Relaxed structures from a DFT study of the etch step (*O)3SiF + MeOH(g) → (*O)2SiF(OCH3) + *OH (MeOH breaking the Si-O back bond) on α-cristobalite SiO2(101) with 4.9 single silanols per nm²

They can include metastable forms, forms that only their symmetry keeps from distorting, and reference structures, such as a clean host or a free molecule. Many lattices were held, and may come from another functional. Learned potentials proposed many of the starting structures, and made any amorphous part.

A slab (1 C, 1 F, 19 H, 64 O and 32 Si atoms), relaxed in r2SCAN+rVV10 with the first 40 atoms held:
117
Lattice="12.8567 0 0 -2.0524 12.6918 0 0 0 25" pbc="T T F"
H 7.08 2.814 6
H 3.353 5.987 6
H -0.375 9.16 6
H 8.755 12.333 6
H 1.73 0.184 6.474
H 10.859 3.357 6.474
H 7.132 6.53 6.474
H 3.405 9.703 6.474
O 5.86 1.102 7.332
O 2.133 4.275 7.332
O 11.262 7.448 7.332
O 7.535 10.621 7.332
Si 6.589 2.542 7.355
Si 2.862 5.715 7.355
Si -0.866 8.888 7.355
Si 8.264 12.061 7.355
Si 2.254 0.295 7.843
O 9.267 0.518 7.774
Si 11.383 3.467 7.843
O 5.539 3.691 7.774
Si 7.656 6.64 7.843
O 1.812 6.864 7.774
Si 3.929 9.813 7.843
O 10.941 10.037 7.774
O 0 2.816 7.898
O 9.129 5.989 7.898
O 5.402 9.162 7.898
O 1.675 12.335 7.898
Si 5.232 0.017 8.345
O 2.383 1.84 8.29
Si 1.505 3.19 8.345
O 11.512 5.013 8.29
Si 10.634 6.363 8.345
O 7.785 8.186 8.29
Si 6.907 9.536 8.345
O 4.058 11.358 8.29
O 7.806 2.577 8.414
O 4.078 5.75 8.414
O 0.351 8.923 8.414
O 9.481 12.096 8.414
Si 9.11 1.722 8.85
O 10.41 2.678 8.865
Si 5.378 4.891 8.853
O 6.68 5.848 8.865
Si 1.65 8.065 8.854
O 2.952 9.022 8.867
Si 10.776 11.237 8.85
O -0.772 12.188 8.868
O 5.261 0.632 9.838
O 1.537 3.832 9.823
O 10.668 7.021 9.815
O 6.898 10.167 9.832
O 5.19 4.298 10.345
O 10.538 10.663 10.34
O 8.942 1.16 10.354
O 1.448 7.497 10.354
O 0.148 2.118 11.239
O 9.189 5.356 11.189
Si 9.984 6.77 11.249
Si 4.602 0.392 11.287
Si 0.882 3.562 11.267
O 5.441 8.524 11.284
Si 6.262 9.92 11.294
O 1.754 11.673 11.282
O 3.587 1.605 11.612
O -0.167 4.74 11.609
O 8.975 7.971 11.602
O 5.274 11.151 11.663
Si 9.441 1.4 11.878
Si 5.678 4.517 11.876
Si 1.927 7.665 11.893
Si 11.058 10.825 11.862
O -0.323 10.189 12
O 10.902 0.772 12.133
O 7.155 3.908 12.115
O 3.394 7.04 12.111
O 9.563 2.968 12.245
O 5.791 6.084 12.234
Si 8.694 4.325 12.342
O 2.04 9.224 12.321
O -1.656 12.382 12.278
O 5.761 0.416 12.418
Si 12.459 1.093 12.38
O 2.046 3.608 12.392
O 11.145 6.749 12.377
Si 4.931 7.445 12.391
O 7.433 9.911 12.397
Si 1.195 10.598 12.358
Si 3.362 2.739 12.749
Si -0.402 5.878 12.741
O 8.367 0.656 12.826
O 4.64 3.725 12.836
O 0.875 6.867 12.832
Si 8.751 9.068 12.791
O 10.052 10.036 12.846
Si 5.08 12.324 12.752
O -0.153 1.771 13.845
O 8.905 5.047 13.794
O 1.335 11.313 13.82
O 5.079 8.052 13.886
H 0.769 1.771 14.146
H 9.808 5.008 14.144
H 8.632 7.303 14.144
O 3.001 2.021 14.169
O -0.766 5.168 14.163
H 5.972 8.228 14.208
O 8.467 8.256 14.174
F 4.903 11.69 14.187
H -0.394 4.294 14.33
H 3.425 1.175 14.351
H 1.679 10.772 14.536
O 8.298 11.116 14.829
H 9.213 11.28 15.079
H 6.555 10.519 15.672
C 7.577 10.722 15.992
H 7.996 9.813 16.437
H 7.551 11.521 16.742

A slab (1 C, 1 F, 19 H, 64 O and 32 Si atoms), relaxed in r2SCAN+rVV10 with the first 40 atoms held:
117
Lattice="12.8567 0 0 -2.0524 12.6918 0 0 0 25" pbc="T T F"
H 7.08 2.814 6
H 3.353 5.987 6
H -0.375 9.16 6
H 8.755 12.333 6
H 1.73 0.184 6.474
H 10.859 3.357 6.474
H 7.132 6.53 6.474
H 3.405 9.703 6.474
O 5.86 1.102 7.332
O 2.133 4.275 7.332
O 11.262 7.448 7.332
O 7.535 10.621 7.332
Si 6.589 2.542 7.355
Si 2.862 5.715 7.355
Si -0.866 8.888 7.355
Si 8.264 12.061 7.355
Si 2.254 0.295 7.843
O 9.267 0.518 7.774
Si 11.383 3.467 7.843
O 5.539 3.691 7.774
Si 7.656 6.64 7.843
O 1.812 6.864 7.774
Si 3.929 9.813 7.843
O 10.941 10.037 7.774
O 0 2.816 7.898
O 9.129 5.989 7.898
O 5.402 9.162 7.898
O 1.675 12.335 7.898
Si 5.232 0.017 8.345
O 2.383 1.84 8.29
Si 1.505 3.19 8.345
O 11.512 5.013 8.29
Si 10.634 6.363 8.345
O 7.785 8.186 8.29
Si 6.907 9.536 8.345
O 4.058 11.358 8.29
O 7.806 2.577 8.414
O 4.078 5.75 8.414
O 0.351 8.923 8.414
O 9.481 12.096 8.414
Si 9.108 1.716 8.857
O 10.409 2.672 8.851
Si 5.375 4.889 8.854
O 6.677 5.846 8.863
Si 1.65 8.061 8.857
O 2.953 9.021 8.87
Si 10.771 11.241 8.85
O -0.769 12.18 8.868
O 1.583 3.88 9.796
O 10.716 7.052 9.799
O 6.876 10.162 9.84
O 5.263 0.567 9.873
O 5.174 4.289 10.343
O 8.97 1.155 10.367
O 1.462 7.469 10.353
O 10.459 10.727 10.35
O 0.222 2.163 11.189
Si 0.947 3.607 11.242
O 8.992 5.645 11.169
Si 9.999 6.897 11.224
O 5.562 8.359 11.239
O 1.638 11.602 11.219
Si 4.551 0.283 11.291
Si 6.233 9.83 11.277
O 9.127 8.211 11.536
O 3.582 1.528 11.621
O -0.124 4.761 11.581
O 5.106 10.922 11.683
Si 9.537 1.662 11.81
O 9.783 3.267 11.773
Si 5.711 4.435 11.868
Si 1.9 7.665 11.902
Si 10.974 10.926 11.868
O 7.221 3.899 12.011
O -0.474 10.156 11.975
O 10.941 0.918 12.129
Si 8.734 4.422 12.203
O 3.393 7.117 12.16
O 2.134 3.64 12.344
O 5.738 5.979 12.32
O 1.898 9.223 12.307
Si 1.033 10.578 12.33
O -1.626 12.471 12.257
Si 12.507 1.193 12.357
O 11.132 6.739 12.37
Si 4.963 7.384 12.401
O 7.371 9.959 12.419
O 5.632 0.14 12.514
Si 3.386 2.687 12.735
Si -0.411 5.863 12.729
O 4.727 3.578 12.832
O 0.868 6.845 12.846
Si 8.745 9.186 12.76
O 9.921 10.283 12.918
O 8.474 1.452 12.98
Si 4.503 11.606 13.004
H 8.384 0.656 13.536
O 8.986 4.943 13.727
O -0.086 1.911 13.801
F 3.611 10.561 13.808
O 1.04 11.321 13.787
O 5.215 8.064 13.855
H 9.902 4.89 14.039
H 0.836 1.89 14.11
O 2.95 1.986 14.146
O -0.79 5.11 14.125
O 8.426 8.361 14.127
O 5.59 12.048 14.12
H -0.457 4.209 14.236
H 6.134 8.06 14.157
H 3.204 1.06 14.252
H 8.864 7.513 14.269
H 1.738 11.012 14.373
H 7.128 10.93 14.929
C 6.111 11.231 15.181
H 5.49 10.346 15.324
H 6.116 11.835 16.089

A slab (1 C, 1 F, 19 H, 64 O and 32 Si atoms), relaxed in r2SCAN+rVV10 with the first 40 atoms held:
117
Lattice="12.8567 0 0 -2.0524 12.6918 0 0 0 25" pbc="T T F"
H 7.08 2.814 6
H 3.353 5.987 6
H -0.375 9.16 6
H 8.755 12.333 6
H 1.73 0.184 6.474
H 10.859 3.357 6.474
H 7.132 6.53 6.474
H 3.405 9.703 6.474
O 5.86 1.102 7.332
O 2.133 4.275 7.332
O 11.262 7.448 7.332
O 7.535 10.621 7.332
Si 6.589 2.542 7.355
Si 2.862 5.715 7.355
Si -0.866 8.888 7.355
Si 8.264 12.061 7.355
Si 2.254 0.295 7.843
O 9.267 0.518 7.774
Si 11.383 3.467 7.843
O 5.539 3.691 7.774
Si 7.656 6.64 7.843
O 1.812 6.864 7.774
Si 3.929 9.813 7.843
O 10.941 10.037 7.774
O 0 2.816 7.898
O 9.129 5.989 7.898
O 5.402 9.162 7.898
O 1.675 12.335 7.898
Si 5.232 0.017 8.345
O 2.383 1.84 8.29
Si 1.505 3.19 8.345
O 11.512 5.013 8.29
Si 10.634 6.363 8.345
O 7.785 8.186 8.29
Si 6.907 9.536 8.345
O 4.058 11.358 8.29
O 7.806 2.577 8.414
O 4.078 5.75 8.414
O 0.351 8.923 8.414
O 9.481 12.096 8.414
Si 9.109 1.723 8.847
O 10.409 2.679 8.865
Si 5.378 4.892 8.856
O 6.68 5.849 8.866
Si 1.648 8.065 8.853
O 2.955 9.018 8.867
Si 10.778 11.237 8.854
O -0.773 12.191 8.866
O 5.264 0.633 9.836
O 1.537 3.833 9.823
O 10.664 7.013 9.819
O 6.901 10.165 9.834
O 8.936 1.152 10.348
O 1.434 7.483 10.344
O 10.552 10.67 10.348
O 5.191 4.322 10.358
O 0.114 2.137 11.225
O 9.17 5.36 11.203
Si 4.585 0.389 11.277
Si 0.872 3.569 11.264
Si 9.978 6.764 11.251
O 5.466 8.52 11.301
Si 6.261 9.933 11.293
O 1.733 11.677 11.262
O 3.579 1.613 11.589
O -0.168 4.758 11.598
O 8.969 7.976 11.587
O 5.254 11.149 11.651
Si 9.429 1.397 11.871
Si 5.661 4.522 11.898
Si 1.905 7.678 11.881
Si 11.063 10.85 11.877
O -0.327 10.212 12.047
O 10.888 0.769 12.136
O 7.139 3.921 12.142
O 3.377 7.05 12.097
O 9.545 2.964 12.234
O 5.765 6.088 12.288
O 2.042 9.237 12.276
O -1.661 12.411 12.277
O 5.745 0.417 12.413
Si 12.443 1.114 12.376
O 2.029 3.597 12.395
Si 8.683 4.325 12.358
O 11.131 6.751 12.386
Si 4.907 7.45 12.388
O 7.435 9.958 12.402
Si 1.202 10.619 12.384
Si 3.346 2.723 12.748
Si -0.407 5.884 12.742
Si 5.06 12.324 12.74
O 8.358 0.643 12.818
O 4.617 3.722 12.842
O 0.862 6.882 12.829
Si 8.747 9.08 12.755
O 10.022 10.071 12.843
O -0.179 1.816 13.829
O 8.918 5.023 13.814
O 1.412 11.293 13.836
O 5.013 8.104 13.883
H 9.827 4.981 14.15
H 0.727 1.767 14.17
O 2.999 1.977 14.154
O -0.764 5.156 14.155
H 5.905 8.278 14.215
O 8.4 8.342 14.162
F 4.917 11.675 14.173
H 3.364 1.093 14.289
H -0.408 4.27 14.298
H 8.703 7.432 14.274
H 1.952 10.731 14.456
H 3.561 9.178 14.696
O 2.885 9.599 15.252
H 4.286 10.647 16.399
C 3.487 9.908 16.51
H 3.886 9.004 16.98
H 2.704 10.319 17.148

A slab (1 C, 1 F, 19 H, 64 O and 32 Si atoms), relaxed in r2SCAN+rVV10 with the first 40 atoms held:
117
Lattice="12.8567 0 0 -2.0524 12.6918 0 0 0 25" pbc="T T F"
H 7.08 2.814 6
H 3.353 5.987 6
H -0.375 9.16 6
H 8.755 12.333 6
H 1.73 0.184 6.474
H 10.859 3.357 6.474
H 7.132 6.53 6.474
H 3.405 9.703 6.474
O 5.86 1.102 7.332
O 2.133 4.275 7.332
O 11.262 7.448 7.332
O 7.535 10.621 7.332
Si 6.589 2.542 7.355
Si 2.862 5.715 7.355
Si -0.866 8.888 7.355
Si 8.264 12.061 7.355
Si 2.254 0.295 7.843
O 9.267 0.518 7.774
Si 11.383 3.467 7.843
O 5.539 3.691 7.774
Si 7.656 6.64 7.843
O 1.812 6.864 7.774
Si 3.929 9.813 7.843
O 10.941 10.037 7.774
O 0 2.816 7.898
O 9.129 5.989 7.898
O 5.402 9.162 7.898
O 1.675 12.335 7.898
Si 5.232 0.017 8.345
O 2.383 1.84 8.29
Si 1.505 3.19 8.345
O 11.512 5.013 8.29
Si 10.634 6.363 8.345
O 7.785 8.186 8.29
Si 6.907 9.536 8.345
O 4.058 11.358 8.29
O 7.806 2.577 8.414
O 4.078 5.75 8.414
O 0.351 8.923 8.414
O 9.481 12.096 8.414
Si 9.111 1.722 8.849
O 10.409 2.68 8.865
Si 5.378 4.891 8.855
O 6.679 5.849 8.864
Si 1.649 8.063 8.852
O 2.952 9.022 8.867
Si 10.778 11.238 8.851
O -0.772 12.189 8.867
O 5.228 0.636 9.841
O 1.53 3.858 9.807
O 10.67 7.017 9.817
O 6.906 10.167 9.834
O 5.199 4.297 10.348
O 1.443 7.478 10.343
O 10.554 10.662 10.343
O 8.956 1.151 10.354
O 0.149 2.146 11.225
Si 0.874 3.596 11.25
O 9.175 5.372 11.206
Si 4.586 0.436 11.308
Si 9.984 6.774 11.25
O 5.455 8.543 11.307
Si 6.267 9.939 11.296
O 1.759 11.706 11.348
O -0.19 4.767 11.58
O 8.978 7.989 11.58
O 5.276 11.172 11.648
O 3.585 1.649 11.656
Si 9.465 1.406 11.872
Si 5.679 4.528 11.881
Si 1.927 7.661 11.878
Si 11.064 10.85 11.867
O -0.329 10.19 12.042
O 10.925 0.79 12.15
O 7.152 3.913 12.137
O 3.398 7.042 12.092
O 9.566 2.976 12.228
O 5.804 6.1 12.217
O 2.038 9.224 12.274
O -1.635 12.409 12.255
O 5.784 0.464 12.406
Si 12.488 1.122 12.38
O 2.043 3.676 12.356
Si 8.693 4.328 12.355
O 11.137 6.767 12.387
Si 4.93 7.449 12.394
O 7.443 9.962 12.404
Si 1.197 10.596 12.38
Si -0.406 5.887 12.733
Si 5.089 12.349 12.729
O 8.399 0.651 12.829
Si 3.334 2.798 12.788
O 0.874 6.873 12.824
Si 8.756 9.085 12.756
O 10.028 10.084 12.845
O 4.639 3.761 12.852
O -0.103 1.809 13.831
O 8.924 5.02 13.815
O 5.056 8.038 13.895
O 1.383 11.266 13.855
H 0.822 1.809 14.135
H 9.834 4.982 14.147
O -0.766 5.163 14.147
O 2.914 2.165 14.207
H 5.938 8.227 14.236
O 8.44 8.341 14.165
F 4.89 11.719 14.168
H -0.37 4.299 14.318
H 8.704 7.416 14.25
H 1.126 10.749 14.623
H 3.548 1.566 14.697
H 6.194 1.94 14.713
H 2.842 12.642 14.867
O 4.674 0.694 15.446
C 5.838 1.502 15.653
H 6.639 0.919 16.112
H 5.544 2.307 16.326

A slab (1 C, 1 F, 19 H, 64 O and 32 Si atoms), relaxed in r2SCAN+rVV10 with the first 40 atoms held:
117
Lattice="12.8567 0 0 -2.0524 12.6918 0 0 0 25" pbc="T T F"
H 7.08 2.814 6
H 3.353 5.987 6
H -0.375 9.16 6
H 8.755 12.333 6
H 1.73 0.184 6.474
H 10.859 3.357 6.474
H 7.132 6.53 6.474
H 3.405 9.703 6.474
O 5.86 1.102 7.332
O 2.133 4.275 7.332
O 11.262 7.448 7.332
O 7.535 10.621 7.332
Si 6.589 2.542 7.355
Si 2.862 5.715 7.355
Si -0.866 8.888 7.355
Si 8.264 12.061 7.355
Si 2.254 0.295 7.843
O 9.267 0.518 7.774
Si 11.383 3.467 7.843
O 5.539 3.691 7.774
Si 7.656 6.64 7.843
O 1.812 6.864 7.774
Si 3.929 9.813 7.843
O 10.941 10.037 7.774
O 0 2.816 7.898
O 9.129 5.989 7.898
O 5.402 9.162 7.898
O 1.675 12.335 7.898
Si 5.232 0.017 8.345
O 2.383 1.84 8.29
Si 1.505 3.19 8.345
O 11.512 5.013 8.29
Si 10.634 6.363 8.345
O 7.785 8.186 8.29
Si 6.907 9.536 8.345
O 4.058 11.358 8.29
O 7.806 2.577 8.414
O 4.078 5.75 8.414
O 0.351 8.923 8.414
O 9.481 12.096 8.414
Si 9.111 1.723 8.849
O 10.409 2.68 8.865
Si 5.378 4.891 8.855
O 6.68 5.848 8.864
Si 1.649 8.063 8.853
O 2.952 9.022 8.867
Si 10.778 11.237 8.851
O -0.772 12.189 8.868
O 5.229 0.636 9.84
O 1.53 3.858 9.807
O 10.67 7.018 9.816
O 6.908 10.166 9.833
O 5.2 4.297 10.348
O 1.445 7.478 10.344
O 10.553 10.661 10.342
O 8.957 1.153 10.354
O 0.149 2.147 11.225
O 9.178 5.371 11.204
Si 9.986 6.774 11.25
Si 4.587 0.435 11.307
Si 0.875 3.596 11.251
O 5.455 8.543 11.305
Si 6.268 9.939 11.296
O 1.761 11.704 11.346
O -0.188 4.767 11.583
O 8.978 7.988 11.58
O 5.278 11.173 11.646
O 3.587 1.648 11.657
Si 9.466 1.407 11.873
Si 5.68 4.529 11.88
Si 1.928 7.662 11.879
Si 11.064 10.849 11.867
O -0.329 10.19 12.042
O 10.926 0.791 12.149
O 7.154 3.913 12.135
O 3.399 7.043 12.096
O 9.567 2.976 12.229
O 5.805 6.101 12.216
O 2.038 9.225 12.276
O -1.634 12.408 12.253
O 5.786 0.462 12.405
Si 12.489 1.122 12.38
O 2.045 3.674 12.357
Si 8.695 4.329 12.353
O 11.137 6.767 12.387
Si 4.932 7.45 12.395
O 7.443 9.961 12.405
Si 1.197 10.597 12.381
Si -0.405 5.889 12.734
Si 5.09 12.348 12.728
O 8.4 0.651 12.829
Si 3.337 2.797 12.789
O 0.874 6.875 12.826
Si 8.757 9.084 12.755
O 10.028 10.083 12.845
O 4.641 3.761 12.852
O -0.101 1.805 13.833
O 8.924 5.023 13.813
O 5.06 8.039 13.895
O 1.381 11.271 13.854
H 0.825 1.805 14.136
H 9.834 4.982 14.147
O -0.767 5.167 14.15
O 2.921 2.164 14.209
H 8.704 7.413 14.247
H 5.944 8.227 14.234
O 8.442 8.338 14.164
F 4.894 11.717 14.167
H -0.365 4.308 14.327
H 1.107 10.765 14.623
H 3.562 1.573 14.698
H 6.255 1.915 14.718
H 2.865 12.647 14.869
O 4.702 0.704 15.443
C 5.876 1.496 15.657
H 6.66 0.907 16.139
H 5.583 2.315 16.313

A slab (1 C, 1 F, 19 H, 64 O and 32 Si atoms), relaxed in r2SCAN+rVV10 with the first 40 atoms held:
117
Lattice="12.8567 0 0 -2.0524 12.6918 0 0 0 25" pbc="T T F"
H 7.08 2.814 6
H 3.353 5.987 6
H -0.375 9.16 6
H 8.755 12.333 6
H 1.73 0.184 6.474
H 10.859 3.357 6.474
H 7.132 6.53 6.474
H 3.405 9.703 6.474
O 5.86 1.102 7.332
O 2.133 4.275 7.332
O 11.262 7.448 7.332
O 7.535 10.621 7.332
Si 6.589 2.542 7.355
Si 2.862 5.715 7.355
Si -0.866 8.888 7.355
Si 8.264 12.061 7.355
Si 2.254 0.295 7.843
O 9.267 0.518 7.774
Si 11.383 3.467 7.843
O 5.539 3.691 7.774
Si 7.656 6.64 7.843
O 1.812 6.864 7.774
Si 3.929 9.813 7.843
O 10.941 10.037 7.774
O 0 2.816 7.898
O 9.129 5.989 7.898
O 5.402 9.162 7.898
O 1.675 12.335 7.898
Si 5.232 0.017 8.345
O 2.383 1.84 8.29
Si 1.505 3.19 8.345
O 11.512 5.013 8.29
Si 10.634 6.363 8.345
O 7.785 8.186 8.29
Si 6.907 9.536 8.345
O 4.058 11.358 8.29
O 7.806 2.577 8.414
O 4.078 5.75 8.414
O 0.351 8.923 8.414
O 9.481 12.096 8.414
Si 9.109 1.722 8.85
O 10.41 2.678 8.865
Si 5.378 4.892 8.853
O 6.68 5.848 8.865
Si 1.649 8.065 8.854
O 2.952 9.021 8.867
Si 10.777 11.237 8.851
O -0.772 12.189 8.867
O 5.262 0.63 9.839
O 1.54 3.833 9.823
O 10.667 7.02 9.816
O 6.9 10.166 9.833
O 5.19 4.3 10.346
O 10.54 10.666 10.342
O 8.94 1.16 10.354
O 1.444 7.494 10.353
O 0.15 2.114 11.233
O 9.19 5.354 11.19
Si 4.603 0.388 11.288
Si 0.883 3.559 11.265
Si 9.986 6.767 11.251
O 5.443 8.52 11.282
Si 6.263 9.916 11.294
O 1.755 11.668 11.281
O 3.588 1.601 11.614
O -0.168 4.735 11.605
O 8.977 7.969 11.603
O 5.274 11.146 11.664
Si 9.44 1.398 11.878
Si 5.678 4.517 11.877
Si 1.925 7.659 11.891
Si 11.059 10.828 11.865
O -0.323 10.191 12.006
O 10.902 0.77 12.126
O 7.154 3.908 12.114
O 3.393 7.035 12.104
O 9.562 2.965 12.249
O 5.79 6.083 12.24
Si 8.694 4.323 12.344
O 2.039 9.218 12.319
O -1.656 12.384 12.286
O 5.762 0.41 12.42
Si 12.458 1.095 12.377
O 2.046 3.605 12.39
O 11.148 6.745 12.377
Si 4.928 7.444 12.39
O 7.432 9.907 12.4
Si 1.197 10.594 12.359
Si 3.363 2.737 12.75
Si -0.401 5.87 12.741
O 8.368 0.65 12.826
O 4.64 3.723 12.835
O 0.876 6.86 12.831
Si 8.752 9.066 12.792
O 10.049 10.039 12.847
Si 5.081 12.318 12.753
O -0.16 1.786 13.837
O 8.904 5.046 13.795
O 1.341 11.306 13.822
O 5.064 8.056 13.882
H 0.759 1.78 14.147
H 9.806 5.005 14.147
H 8.634 7.304 14.148
O 3.002 2.021 14.17
O -0.761 5.153 14.16
H 5.952 8.247 14.209
O 8.475 8.258 14.178
F 4.909 11.684 14.189
H -0.414 4.265 14.305
H 3.426 1.175 14.354
H 1.721 10.774 14.527
O 8.326 11.123 14.861
H 9.266 11.211 15.048
H 6.609 10.627 15.815
C 7.664 10.746 16.064
H 8.046 9.795 16.453
H 7.752 11.521 16.835

A slab (1 C, 1 F, 19 H, 64 O and 32 Si atoms), relaxed in r2SCAN+rVV10 with the first 40 atoms held:
117
Lattice="12.8567 0 0 -2.0524 12.6918 0 0 0 25" pbc="T T F"
H 7.08 2.814 6
H 3.353 5.987 6
H -0.375 9.16 6
H 8.755 12.333 6
H 1.73 0.184 6.474
H 10.859 3.357 6.474
H 7.132 6.53 6.474
H 3.405 9.703 6.474
O 5.86 1.102 7.332
O 2.133 4.275 7.332
O 11.262 7.448 7.332
O 7.535 10.621 7.332
Si 6.589 2.542 7.355
Si 2.862 5.715 7.355
Si -0.866 8.888 7.355
Si 8.264 12.061 7.355
Si 2.254 0.295 7.843
O 9.267 0.518 7.774
Si 11.383 3.467 7.843
O 5.539 3.691 7.774
Si 7.656 6.64 7.843
O 1.812 6.864 7.774
Si 3.929 9.813 7.843
O 10.941 10.037 7.774
O 0 2.816 7.898
O 9.129 5.989 7.898
O 5.402 9.162 7.898
O 1.675 12.335 7.898
Si 5.232 0.017 8.345
O 2.383 1.84 8.29
Si 1.505 3.19 8.345
O 11.512 5.013 8.29
Si 10.634 6.363 8.345
O 7.785 8.186 8.29
Si 6.907 9.536 8.345
O 4.058 11.358 8.29
O 7.806 2.577 8.414
O 4.078 5.75 8.414
O 0.351 8.923 8.414
O 9.481 12.096 8.414
Si 9.104 1.719 8.852
O 10.406 2.671 8.868
Si 5.378 4.892 8.851
O 6.679 5.849 8.863
Si 1.652 8.065 8.855
O 2.953 9.023 8.862
Si 10.783 11.238 8.855
O -0.773 12.197 8.862
O 5.282 0.657 9.831
O 1.501 3.856 9.812
O 10.629 7.027 9.817
O 6.951 10.151 9.827
O 8.889 1.121 10.35
O 5.188 4.291 10.337
O 1.463 7.497 10.355
O 10.619 10.674 10.36
H 5.339 11.98 10.821
Si 4.52 0.541 11.248
O -0.063 2.292 11.228
Si 0.774 3.679 11.236
O 9.028 5.517 11.246
Si 9.904 6.879 11.247
Si 6.192 10.001 11.248
O 5.408 8.591 11.342
O 1.728 11.799 11.298
O 3.443 1.741 11.432
O 5.122 11.214 11.368
O -0.21 4.927 11.523
O 8.95 8.147 11.545
Si 9.342 1.479 11.875
Si 5.606 4.547 11.883
Si 1.889 7.759 11.9
Si 11.042 10.974 11.9
O 9.498 3.071 12.076
O 10.782 0.843 12.211
O 7.077 3.949 12.188
O 5.712 6.121 12.199
O 3.344 7.143 12.21
O 1.998 9.336 12.22
O -0.345 10.407 12.24
O -1.734 12.559 12.189
O 5.595 0.772 12.428
Si 12.339 1.232 12.376
O 1.917 3.686 12.384
Si 8.619 4.4 12.354
O 11.052 6.857 12.392
Si 4.901 7.498 12.436
O 7.343 10.092 12.387
Si 1.225 10.735 12.422
Si 3.239 2.792 12.662
Si -0.466 6.004 12.71
Si 8.679 9.239 12.718
O 4.519 3.772 12.8
O 0.792 7.013 12.831
O 9.951 10.234 12.841
O 8.25 0.817 12.861
Si 6.781 0.639 13.495
O -0.233 1.896 13.836
O 8.908 4.991 13.84
O 5.144 8.059 13.936
O 1.527 11.382 13.886
O 2.88 1.99 14.035
H 0.69 1.855 14.132
H 9.834 4.984 14.125
O -0.819 5.228 14.1
O 8.323 8.493 14.123
H 3.293 1.134 14.204
H 6.067 8.184 14.199
H 2.463 11.381 14.152
H -0.404 4.373 14.263
O 4.493 11.925 14.26
H 8.8 7.688 14.35
F 6.605 1.814 14.541
H 6.415 11.235 14.679
C 5.442 11.342 15.167
H 5.069 10.355 15.438
H 5.542 11.959 16.064

A slab (1 C, 1 F, 19 H, 64 O and 32 Si atoms), relaxed in r2SCAN+rVV10 with the first 40 atoms held:
117
Lattice="12.8567 0 0 -2.0524 12.6918 0 0 0 25" pbc="T T F"
H 7.08 2.814 6
H 3.353 5.987 6
H -0.375 9.16 6
H 8.755 12.333 6
H 1.73 0.184 6.474
H 10.859 3.357 6.474
H 7.132 6.53 6.474
H 3.405 9.703 6.474
O 5.86 1.102 7.332
O 2.133 4.275 7.332
O 11.262 7.448 7.332
O 7.535 10.621 7.332
Si 6.589 2.542 7.355
Si 2.862 5.715 7.355
Si -0.866 8.888 7.355
Si 8.264 12.061 7.355
Si 2.254 0.295 7.843
O 9.267 0.518 7.774
Si 11.383 3.467 7.843
O 5.539 3.691 7.774
Si 7.656 6.64 7.843
O 1.812 6.864 7.774
Si 3.929 9.813 7.843
O 10.941 10.037 7.774
O 0 2.816 7.898
O 9.129 5.989 7.898
O 5.402 9.162 7.898
O 1.675 12.335 7.898
Si 5.232 0.017 8.345
O 2.383 1.84 8.29
Si 1.505 3.19 8.345
O 11.512 5.013 8.29
Si 10.634 6.363 8.345
O 7.785 8.186 8.29
Si 6.907 9.536 8.345
O 4.058 11.358 8.29
O 7.806 2.577 8.414
O 4.078 5.75 8.414
O 0.351 8.923 8.414
O 9.481 12.096 8.414
Si 9.104 1.718 8.855
O 10.406 2.675 8.863
Si 5.378 4.89 8.854
O 6.68 5.846 8.865
Si 1.651 8.066 8.854
O 2.955 9.025 8.874
Si 10.783 11.239 8.853
O -0.77 12.194 8.866
O 5.258 0.673 9.82
O 1.515 3.84 9.819
O 10.639 7.006 9.826
O 6.915 10.151 9.832
O 5.173 4.293 10.341
O 8.916 1.14 10.351
O 1.452 7.502 10.355
O 10.616 10.668 10.355
O -0.011 2.22 11.223
Si 0.807 3.619 11.246
O 9.098 5.422 11.249
Si 4.559 0.485 11.252
Si 9.94 6.808 11.264
O 5.571 8.363 11.257
Si 6.208 9.86 11.255
O 1.88 11.681 11.302
O 3.402 1.597 11.484
H 4.132 10.578 11.494
O 5.026 10.938 11.531
O -0.187 4.853 11.556
O 8.964 8.054 11.582
Si 9.375 1.405 11.88
Si 5.628 4.439 11.89
Si 1.924 7.703 11.893
Si 11.07 10.926 11.89
O 7.115 3.846 12.115
O 3.39 7.079 12.124
O 10.825 0.765 12.177
O 9.539 2.988 12.179
O -0.3 10.35 12.169
O -1.686 12.5 12.233
O 5.726 5.981 12.336
O 2.059 9.275 12.268
O 5.638 0.749 12.413
Si 12.371 1.172 12.375
O 1.956 3.62 12.389
Si 8.641 4.32 12.357
O 11.099 6.802 12.398
Si 4.949 7.389 12.407
O 7.377 10.031 12.365
Si 1.257 10.672 12.422
Si 3.245 2.687 12.687
Si -0.426 5.944 12.732
Si 8.708 9.18 12.724
O 4.563 3.616 12.79
O 0.843 6.948 12.832
O 9.996 10.16 12.83
O 8.304 0.687 12.852
Si 6.826 0.595 13.475
O -0.23 1.859 13.831
O 8.849 4.963 13.837
O 5.12 8.079 13.863
O 1.497 11.35 13.884
H 0.687 1.814 14.147
O 2.874 1.923 14.08
O -0.759 5.191 14.136
O 8.345 8.472 14.146
H 3.23 1.038 14.227
H 9.75 4.92 14.185
H 6.028 8.208 14.172
H 2.426 11.389 14.172
H -0.389 4.31 14.273
O 4.457 11.916 14.282
H 8.774 7.636 14.36
F 6.698 1.805 14.49
H 6.326 11.057 14.605
C 5.402 11.269 15.148
H 4.956 10.331 15.475
H 5.616 11.898 16.017
